Relaxed crystal structures

TbNi2Ir3 (P6/mmm), relaxed in r2SCAN:
{"group": "P6/mmm", "cell": {"a": 5.186, "c": 4.018}, "sites": [["Tb", "1a", 0, 0, 0], ["Ni", "2c", "1/3", "2/3", 0], ["Ir", "3g", 0.5, 0, 0.5]]}

PrCo3Ni2 (P6/mmm), relaxed in r2SCAN:
{"group": "P6/mmm", "cell": {"a": 4.968, "c": 4.013}, "sites": [["Pr", "1a", 0, 0, 0], ["Co", "3g", 0.5, 0, 0.5], ["Ni", "2c", "1/3", "2/3", 0]]}

AcIr3Zn2 (P6/mmm), relaxed in r2SCAN:
{"group": "P6/mmm", "cell": {"a": 5.556, "c": 4.012}, "sites": [["Ac", "1a", 0, 0, 0], ["Ir", "3g", 0.5, 0, 0.5], ["Zn", "2c", "1/3", "2/3", 0]]}
